Relaxed structures: Fm-3m Ag(111) on P-31m CdAs2O6(10-11)

13 cells of Ag(111) on 3 of CdAs2O6(10-11), with [1-21] along [1-210]; the film is strained by +2.9% and −3.1% in the plane and +0.2% along its normal. The learned potential PET-MAD placed the film on the substrate, for up to three pairs of terminations. DFT then relaxed up to 6 Å on each side of the interface, with the rest of the substrate held and the rest of the film rigid, and the same atoms of each slab alone.

The interface (Ag65As36Cd18O108), relaxed in r2SCAN+rVV10:
227
Lattice="4.8442 0 0 -2.4221 19.2997 0 0 0 43.2" pbc="T T F"
O 4.356 0.316 6.885
O 3.358 2.788 6.869
O 1.934 6.75 6.885
O 0.936 9.221 6.869
O -0.488 13.183 6.885
O -1.486 15.654 6.869
As -0.102 1.812 7.549
O 0.869 3.436 7.529
As 2.32 8.245 7.549
O 3.292 9.869 7.529
As -0.102 14.679 7.549
O 0.869 16.302 7.529
Cd 0.161 5.671 7.868
Cd 2.583 12.105 7.868
Cd 0.161 18.538 7.868
O 1.535 1.261 8.179
O -0.887 7.695 8.179
O 1.535 14.128 8.179
As 2.401 2.888 8.373
As -0.021 9.321 8.373
As 2.401 15.754 8.373
O 3.03 4.579 8.78
O 0.608 11.012 8.78
O -1.814 17.445 8.78
O 3.895 1.976 9.087
O 1.473 8.409 9.087
O -0.95 14.842 9.087
O 0.91 5.59 10.005
O 3.332 12.023 10.005
O 0.91 18.457 10.005
O 1.773 3.043 10.099
O -0.649 9.477 10.099
O 1.773 15.91 10.099
As 2.425 4.695 10.519
As 0.003 11.128 10.519
As 2.425 17.561 10.519
O 3.331 6.263 10.807
O 0.909 12.696 10.807
O -1.513 19.129 10.807
Cd 0.022 1.938 11.118
Cd 2.444 8.371 11.118
Cd 0.022 14.804 11.118
O 3.93 4.027 11.326
O 1.508 10.46 11.326
O -0.915 16.893 11.326
As -0.001 5.595 11.597
As 2.421 12.028 11.597
As -0.001 18.462 11.597
O 3.025 0.85 11.988
O 0.602 7.284 11.988
O 3.025 13.717 11.988
O 1.512 4.705 12.127
O -0.91 11.138 12.127
O 1.512 17.571 12.127
O 0.91 1.878 13.182
O 3.332 8.311 13.182
O 0.91 14.745 13.182
O -0.602 5.732 13.322
O 1.82 12.166 13.322
O -0.602 18.599 13.322
As 2.422 0.987 13.715
As 0 7.42 13.715
As 2.422 13.853 13.715
O 3.332 2.558 13.973
O 0.91 8.992 13.973
O -1.512 15.425 13.973
Cd 2.422 4.659 14.245
Cd 0 11.092 14.245
Cd 2.422 17.526 14.245
O 3.934 0.327 14.517
O 1.512 6.76 14.517
O -0.91 13.193 14.517
As 0 1.899 14.775
As 2.422 8.332 14.775
As 0 14.765 14.775
O 0.602 3.586 15.168
O 3.025 10.019 15.168
O 0.602 16.453 15.168
O 1.512 1.007 15.308
O -0.91 7.44 15.308
O 1.512 13.874 15.308
O 3.332 4.614 16.363
O 0.91 11.047 16.363
O -1.512 17.48 16.363
O 4.242 2.035 16.503
O 1.82 8.468 16.503
O -0.602 14.901 16.503
As 0 3.722 16.896
As 2.422 10.156 16.896
As 0 16.589 16.896
O 0.91 5.294 17.154
O 3.332 11.727 17.154
O 0.91 18.161 17.154
Cd 2.422 0.962 17.426
Cd 0 7.395 17.426
Cd 2.422 13.828 17.426
O 1.512 3.063 17.697
O -0.91 9.496 17.697
O 1.512 15.929 17.697
As 2.422 4.634 17.956
As 0 11.068 17.956
As 2.422 17.501 17.956
O 3.025 6.322 18.349
O 0.602 12.755 18.349
O -1.82 19.188 18.349
O 3.934 3.743 18.488
O 1.512 10.176 18.488
O -0.91 16.609 18.488
O 3.332 0.916 19.544
O 0.91 7.35 19.544
O -1.512 13.783 19.544
O 1.807 4.775 19.684
O -0.592 11.202 19.685
O 1.831 17.635 19.676
As -0.002 0.042 20.072
As 2.425 6.443 20.066
As 0.006 12.893 20.081
O 0.913 1.609 20.329
O 3.345 8.018 20.348
O 0.913 14.462 20.355
Cd 2.414 10.111 20.534
Cd -0.013 16.591 20.523
Cd 0.045 3.688 20.745
O 3.937 5.79 20.883
O 1.52 12.224 20.876
O -0.911 18.674 20.859
As 0.008 7.344 21.132
As 2.426 13.789 21.14
As 2.419 0.958 21.15
O 3.038 2.628 21.547
O 0.634 9.027 21.534
O 3.922 0.023 21.646
O -1.774 15.465 21.552
O 1.515 6.457 21.656
O -0.902 12.924 21.681
O 3.355 10.099 22.603
O 0.928 16.539 22.597
O 1.822 1.062 22.864
O 1.001 3.689 22.869
O -0.608 7.502 22.873
O 1.83 13.939 22.899
As 0.018 9.184 23.235
As 2.431 15.631 23.239
As 2.524 2.746 23.338
O 0.871 10.816 23.448
O 3.429 4.344 23.545
O -1.557 17.256 23.457
Cd 4.781 0.027 23.738
Cd 2.405 6.33 23.717
Cd -0.07 12.876 23.884
O 4.011 2.027 24.036
O 1.536 8.631 24.122
As 2.467 10.235 24.123
O -0.895 15.09 24.146
As 0.047 16.696 24.113
As 0.12 3.804 24.521
O -0.932 9.274 24.77
O 2.886 11.753 24.811
O 1.488 15.732 24.788
O 0.472 18.191 24.798
O 1.697 2.74 24.929
O 0.784 5.485 24.905
Ag -0.431 6.421 26.811
Ag 1.997 4.976 26.917
Ag 2.008 7.92 26.942
Ag -0.452 12.379 26.909
Ag 1.926 13.819 26.907
Ag 4.392 0.473 26.951
Ag 1.964 1.904 26.976
Ag 4.348 3.432 27.016
Ag -0.41 9.379 27.02
Ag 1.954 10.891 27.012
Ag -0.495 15.278 26.997
Ag 1.973 16.808 26.977
Ag -0.483 18.288 26.968
Ag 2.704 6.404 29.233
Ag 2.668 0.489 29.284
Ag 0.245 1.971 29.297
Ag 2.66 3.462 29.275
Ag 0.265 4.942 29.274
Ag 0.263 7.866 29.267
Ag 2.673 9.385 29.294
Ag 0.244 10.874 29.293
Ag 2.684 12.371 29.292
Ag 0.256 13.825 29.286
Ag 2.659 15.31 29.286
Ag 0.244 16.806 29.287
Ag -2.176 18.291 29.275
Ag 0.953 0.478 31.627
Ag 3.375 1.963 31.627
Ag 0.953 3.447 31.627
Ag 3.375 4.932 31.627
Ag 0.953 6.417 31.627
Ag 3.375 7.901 31.627
Ag 0.953 9.386 31.627
Ag 3.375 10.87 31.627
Ag 0.953 12.355 31.627
Ag -1.469 13.84 31.627
Ag 0.953 15.324 31.627
Ag -1.469 16.809 31.627
Ag 0.953 18.293 31.627
Ag 4.107 0.479 33.97
Ag 1.685 1.964 33.97
Ag 4.107 3.449 33.97
Ag 1.685 4.933 33.97
Ag -0.737 6.418 33.97
Ag 1.685 7.902 33.97
Ag -0.737 9.387 33.97
Ag 1.685 10.872 33.97
Ag -0.737 12.356 33.97
Ag 1.685 13.841 33.97
Ag -0.737 15.325 33.97
Ag 1.685 16.81 33.97
Ag -0.737 18.295 33.97
Ag 2.43 0.479 36.335
Ag 0.008 1.964 36.335
Ag 2.43 3.448 36.335
Ag 0.008 4.933 36.335
Ag 2.43 6.418 36.335
Ag 0.008 7.902 36.335
Ag 2.43 9.387 36.335
Ag 0.008 10.871 36.335
Ag 2.43 12.356 36.335
Ag 0.008 13.84 36.335
Ag 2.43 15.325 36.335
Ag 0.008 16.81 36.335
Ag 2.43 18.294 36.335

The strained slab of Fm-3m Ag(111) alone (Ag65), relaxed in r2SCAN+rVV10:
65
Lattice="4.8442 0 0 -2.4221 19.2997 0 0 0 23.04" pbc="T T F"
Ag 4.374 0.477 6.843
Ag 1.952 1.962 6.843
Ag 4.374 3.446 6.843
Ag 1.952 4.931 6.843
Ag -0.471 6.415 6.843
Ag 1.951 7.901 6.842
Ag -0.471 9.385 6.843
Ag 1.951 10.869 6.842
Ag -0.471 12.354 6.843
Ag 1.952 13.838 6.843
Ag -0.47 15.323 6.843
Ag 1.952 16.808 6.843
Ag -0.47 18.292 6.843
Ag 2.676 0.476 9.182
Ag 0.255 1.961 9.182
Ag 2.676 3.446 9.182
Ag 0.254 4.93 9.182
Ag 2.677 6.415 9.182
Ag 0.255 7.899 9.182
Ag 2.678 9.384 9.182
Ag 0.255 10.868 9.182
Ag 2.677 12.352 9.182
Ag 0.254 13.837 9.183
Ag 2.676 15.322 9.182
Ag 0.254 16.806 9.182
Ag -2.168 18.291 9.183
Ag 0.974 0.477 11.521
Ag 3.396 1.962 11.521
Ag 0.974 3.446 11.521
Ag 3.396 4.931 11.521
Ag 0.974 6.416 11.521
Ag 3.396 7.9 11.521
Ag 0.974 9.385 11.521
Ag 3.396 10.869 11.521
Ag 0.974 12.354 11.521
Ag -1.448 13.839 11.521
Ag 0.974 15.323 11.521
Ag -1.448 16.808 11.521
Ag 0.974 18.292 11.521
Ag 4.129 0.478 13.864
Ag 1.707 1.963 13.864
Ag 4.129 3.448 13.864
Ag 1.707 4.932 13.864
Ag -0.715 6.417 13.864
Ag 1.707 7.902 13.864
Ag -0.715 9.386 13.864
Ag 1.707 10.871 13.864
Ag -0.715 12.355 13.864
Ag 1.707 13.84 13.864
Ag -0.715 15.324 13.864
Ag 1.707 16.809 13.864
Ag -0.715 18.294 13.864
Ag 2.451 0.478 16.23
Ag 0.029 1.963 16.23
Ag 2.451 3.447 16.23
Ag 0.029 4.932 16.23
Ag 2.451 6.417 16.23
Ag 0.029 7.901 16.23
Ag 2.451 9.386 16.23
Ag 0.029 10.87 16.23
Ag 2.451 12.355 16.23
Ag 0.029 13.839 16.23
Ag 2.451 15.324 16.23
Ag 0.029 16.809 16.23
Ag 2.451 18.293 16.23
